Relaxed structures from a DFT study of gaseous AsO; name: arsenic monoxide

They can include metastable forms and fragments. An ion may have rearranged or come apart. Learned potentials proposed many of the starting structures.

The neutral form of AsO (1 As and 1 O atoms, doublet), relaxed in ωB97X-D3(BJ):
2
pbc="F F F"
As 0.098 -0.359 -0.715
O -0.098 0.359 0.715

The cation of AsO (1 As and 1 O atoms, charge +1, singlet), relaxed in ωB97X-D3(BJ):
2
pbc="F F F"
As 0.108 -0.361 -0.679
O -0.108 0.361 0.679

The anion of AsO (1 As and 1 O atoms, charge -1, triplet), relaxed in ωB97X-D3(BJ):
2
pbc="F F F"
As 0.136 -0.348 -0.753
O -0.136 0.348 0.753
